Relaxed structures: C2/m SrBi2O4(100) on Pbca PdSe2(001)

4 cells of SrBi2O4(100) on 3 of PdSe2(001), with [001] along [010]; the film is strained by −0.1% and −2.2% in the plane and +1.0% along its normal. The learned potential PET-MAD placed the film on the substrate, for up to three pairs of terminations. DFT then relaxed up to 6 Å on each side of the interface, with the rest of the substrate held and the rest of the film rigid, and the same atoms of each slab alone.

The interface (32 Bi, 64 O, 36 Pd, 72 Se and 16 Sr atoms), relaxed in r2SCAN+rVV10:
220
Lattice="0 5.9009 0 -17.3303 0 0 0 0 53.76" pbc="T T F"
Se -13.802 2.279 6.811
Se -8.025 2.279 6.811
Se -2.249 2.279 6.811
Se -12.186 5.23 6.811
Se -6.409 5.23 6.811
Se -0.633 5.23 6.811
Pd -14.415 0.036 7.596
Pd -8.638 0.036 7.596
Pd -2.861 0.036 7.596
Pd -11.576 2.988 7.6
Pd -5.799 2.988 7.6
Pd -0.022 2.988 7.6
Se -16.687 0.716 8.255
Se -10.91 0.716 8.255
Se -5.134 0.716 8.255
Se -15.078 3.667 8.256
Se -9.301 3.667 8.256
Se -3.524 3.667 8.256
Se -13.8 0.692 10.622
Se -8.023 0.692 10.622
Se -2.246 0.692 10.622
Se -12.196 3.641 10.623
Se -6.419 3.641 10.623
Se -0.642 3.641 10.623
Pd -11.553 0 11.327
Pd -5.777 0 11.327
Pd 0 0 11.327
Pd -14.442 2.95 11.327
Pd -8.665 2.95 11.327
Pd -2.888 2.95 11.327
Se -16.684 2.25 12.049
Se -10.907 2.25 12.049
Se -5.131 2.25 12.049
Se -15.088 5.2 12.049
Se -9.311 5.2 12.049
Se -3.534 5.2 12.049
Se -13.796 2.25 14.477
Se -8.019 2.25 14.477
Se -2.242 2.25 14.477
Se -12.2 5.2 14.477
Se -6.423 5.2 14.477
Se -0.646 5.2 14.477
Pd -14.442 0 15.199
Pd -8.665 0 15.199
Pd -2.888 0 15.199
Pd -11.553 2.95 15.199
Pd -5.777 2.95 15.199
Pd 0 2.95 15.199
Se -16.684 0.701 15.921
Se -10.907 0.701 15.921
Se -5.131 0.701 15.921
Se -15.088 3.651 15.921
Se -9.311 3.651 15.921
Se -3.534 3.651 15.921
Se -13.796 0.701 18.35
Se -8.019 0.701 18.35
Se -2.242 0.701 18.35
Se -12.2 3.651 18.35
Se -6.423 3.651 18.35
Se -0.646 3.651 18.35
Pd -11.553 0 19.072
Pd -5.777 0 19.072
Pd 0 0 19.072
Pd -14.442 2.95 19.072
Pd -8.665 2.95 19.072
Pd -2.888 2.95 19.072
Se -16.684 2.25 19.794
Se -10.907 2.25 19.794
Se -5.131 2.25 19.794
Se -15.088 5.2 19.794
Se -9.311 5.2 19.794
Se -3.534 5.2 19.794
Se -13.796 2.25 22.223
Se -8.019 2.25 22.223
Se -2.242 2.25 22.223
Se -12.2 5.2 22.223
Se -6.423 5.2 22.223
Se -0.646 5.2 22.223
Pd -14.442 0 22.944
Pd -8.665 0 22.944
Pd -2.888 0 22.944
Pd -11.553 2.95 22.944
Pd -5.777 2.95 22.944
Pd 0 2.95 22.944
Se -16.686 0.7 23.665
Se -10.909 0.701 23.662
Se -5.129 0.7 23.661
Se -15.087 3.651 23.664
Se -9.312 3.651 23.662
Se -3.533 3.651 23.662
Se -8.014 0.749 26.019
Se -13.767 0.749 26.071
Se -2.271 0.729 26.101
Se -12.186 3.686 26.108
Se -6.423 3.675 26.056
Se -0.672 3.68 26.078
Pd -5.768 0.027 26.728
Pd 0 0.04 26.719
Pd -14.456 2.994 26.742
Pd -8.677 2.993 26.743
Pd -11.523 0.036 26.788
Pd -2.921 2.981 26.786
Se -16.683 2.269 27.489
Se -10.89 2.267 27.535
Se -5.152 2.251 27.499
Se -15.11 5.244 27.461
Se -9.268 5.25 27.514
Se -3.563 5.216 27.545
Bi -5.457 3.89 30.543
Bi -1.108 3.877 30.503
Bi -14.097 3.832 30.554
Bi -9.806 3.837 30.562
O -7.629 3.262 30.845
O -3.283 3.284 30.845
O -14.117 1.734 30.929
O -9.78 1.73 30.876
O -1.121 1.79 30.911
O -11.948 3.22 30.938
O -16.273 3.258 30.888
Bi -16.295 1.091 31.036
Bi -11.958 1.056 31.047
Bi -7.601 1.097 31.014
Bi -3.28 1.119 31.032
O -5.448 1.808 30.976
O -14.112 4.621 32.429
O -9.78 4.601 32.443
O -5.458 4.647 32.428
O -1.118 4.649 32.386
O -16.289 1.194 33.044
O -7.63 1.197 33.023
O -3.274 1.213 33.042
O -11.942 1.171 33.053
Sr -16.288 3.614 33.599
Sr -11.953 3.594 33.625
Sr -7.614 3.608 33.609
Sr -3.28 3.624 33.598
Sr -14.12 0.487 34.202
Sr -9.779 0.484 34.204
Sr -5.452 0.504 34.194
Sr -1.12 0.495 34.199
O -14.121 2.897 34.798
O -9.78 2.895 34.799
O -5.449 2.906 34.796
O -1.12 2.909 34.795
O -16.283 5.397 35.358
O -11.95 5.397 35.358
O -7.617 5.397 35.358
O -3.285 5.397 35.358
Bi -14.116 2.99 36.809
Bi -9.784 2.99 36.809
Bi -5.451 2.99 36.809
Bi -1.119 2.99 36.809
O -14.117 0.827 36.981
O -9.784 0.827 36.981
O -5.451 0.827 36.981
O -1.119 0.827 36.981
O -16.283 2.311 36.982
O -11.95 2.311 36.982
O -7.618 2.311 36.982
O -3.285 2.311 36.982
Bi -16.283 0.187 37.277
Bi -11.95 0.187 37.277
Bi -7.617 0.187 37.277
Bi -3.285 0.187 37.277
Bi -16.282 3.26 40.191
Bi -11.95 3.26 40.191
Bi -7.617 3.26 40.191
Bi -3.285 3.26 40.191
O -16.283 1.137 40.488
O -11.95 1.137 40.488
O -7.618 1.137 40.488
O -3.285 1.137 40.488
O -14.116 2.622 40.488
O -9.784 2.622 40.488
O -5.451 2.622 40.488
O -1.119 2.622 40.488
Bi -14.116 0.458 40.66
Bi -9.784 0.458 40.66
Bi -5.451 0.458 40.66
Bi -1.119 0.458 40.66
O -16.282 3.952 42.11
O -11.95 3.952 42.11
O -7.617 3.952 42.11
O -3.285 3.952 42.11
O -14.116 0.553 42.676
O -9.784 0.553 42.676
O -5.451 0.553 42.676
O -1.118 0.553 42.676
Sr -14.115 2.958 43.276
Sr -9.783 2.958 43.276
Sr -5.45 2.958 43.276
Sr -1.117 2.958 43.276
Sr -16.281 5.736 43.856
Sr -11.949 5.736 43.856
Sr -7.616 5.736 43.856
Sr -3.284 5.736 43.856
O -16.282 2.249 44.436
O -11.949 2.249 44.436
O -7.617 2.249 44.436
O -3.284 2.249 44.436
O -14.114 4.727 45.037
O -9.782 4.727 45.037
O -5.449 4.727 45.037
O -1.116 4.727 45.037
Bi -16.284 2.343 46.449
Bi -11.951 2.343 46.449
Bi -7.618 2.343 46.449
Bi -3.286 2.343 46.449
O -16.28 0.185 46.613
O -11.947 0.185 46.613
O -7.615 0.185 46.613
O -3.282 0.185 46.613
O -14.115 1.661 46.554
O -9.782 1.661 46.554
O -5.45 1.661 46.554
O -1.117 1.661 46.554
Bi -14.116 5.463 46.928
Bi -9.783 5.463 46.928
Bi -5.451 5.463 46.928
Bi -1.118 5.463 46.928

The strained slab of C2/m SrBi2O4(100) alone (32 Bi, 64 O and 16 Sr atoms), relaxed in r2SCAN+rVV10:
112
Lattice="0 5.9009 0 -17.3303 0 0 0 0 30.24" pbc="T T F"
Bi -14.118 3.857 6.914
Bi -9.786 3.857 6.914
Bi -5.453 3.857 6.914
Bi -1.121 3.857 6.914
O -14.118 1.769 7.315
O -9.786 1.769 7.315
O -5.453 1.769 7.315
O -1.121 1.769 7.315
O -16.285 3.252 7.256
O -11.952 3.252 7.256
O -7.619 3.252 7.256
O -3.287 3.252 7.256
Bi -16.285 1.09 7.432
Bi -11.952 1.09 7.432
Bi -7.62 1.09 7.432
Bi -3.287 1.09 7.432
O -14.118 4.635 8.789
O -9.786 4.635 8.789
O -5.453 4.635 8.789
O -1.121 4.635 8.789
O -16.285 1.198 9.437
O -11.952 1.198 9.437
O -7.619 1.198 9.437
O -3.287 1.198 9.437
Sr -16.285 3.614 9.992
Sr -11.952 3.614 9.992
Sr -7.619 3.614 9.992
Sr -3.287 3.614 9.992
Sr -14.118 0.492 10.588
Sr -9.786 0.492 10.588
Sr -5.453 0.492 10.588
Sr -1.12 0.492 10.588
O -14.118 2.904 11.18
O -9.786 2.904 11.18
O -5.453 2.904 11.18
O -1.12 2.904 11.18
O -16.284 5.396 11.743
O -11.952 5.396 11.743
O -7.619 5.396 11.743
O -3.287 5.396 11.743
Bi -14.118 2.99 13.194
Bi -9.786 2.99 13.194
Bi -5.453 2.99 13.194
Bi -1.12 2.99 13.194
O -14.118 0.826 13.366
O -9.786 0.826 13.366
O -5.453 0.826 13.366
O -1.121 0.826 13.366
O -16.284 2.31 13.367
O -11.952 2.31 13.367
O -7.619 2.31 13.367
O -3.287 2.31 13.367
Bi -16.284 0.187 13.662
Bi -11.952 0.187 13.662
Bi -7.619 0.187 13.662
Bi -3.287 0.187 13.662
Bi -16.284 3.26 16.576
Bi -11.952 3.26 16.576
Bi -7.619 3.26 16.576
Bi -3.286 3.26 16.576
O -16.284 1.137 16.873
O -11.952 1.137 16.873
O -7.619 1.137 16.873
O -3.287 1.137 16.873
O -14.118 2.621 16.873
O -9.785 2.621 16.873
O -5.453 2.621 16.873
O -1.12 2.621 16.873
Bi -14.118 0.458 17.044
Bi -9.786 0.458 17.044
Bi -5.453 0.458 17.044
Bi -1.12 0.458 17.044
O -16.284 3.952 18.495
O -11.952 3.952 18.495
O -7.619 3.952 18.495
O -3.287 3.952 18.495
O -14.118 0.552 19.061
O -9.785 0.552 19.061
O -5.453 0.552 19.061
O -1.12 0.552 19.061
Sr -14.117 2.958 19.66
Sr -9.784 2.958 19.66
Sr -5.452 2.958 19.66
Sr -1.119 2.958 19.66
Sr -16.283 5.736 20.241
Sr -11.951 5.736 20.241
Sr -7.618 5.736 20.241
Sr -3.285 5.736 20.241
O -16.284 2.248 20.821
O -11.951 2.248 20.821
O -7.618 2.248 20.821
O -3.286 2.248 20.821
O -14.116 4.727 21.422
O -9.783 4.727 21.422
O -5.451 4.727 21.422
O -1.118 4.727 21.422
Bi -16.285 2.342 22.834
Bi -11.953 2.342 22.834
Bi -7.62 2.342 22.834
Bi -3.288 2.342 22.834
O -14.117 1.661 22.939
O -9.784 1.661 22.939
O -5.452 1.661 22.939
O -1.119 1.661 22.939
O -16.282 0.185 22.998
O -11.949 0.185 22.998
O -7.617 0.185 22.998
O -3.284 0.185 22.998
Bi -14.118 5.462 23.313
Bi -9.785 5.462 23.313
Bi -5.452 5.462 23.313
Bi -1.12 5.462 23.313
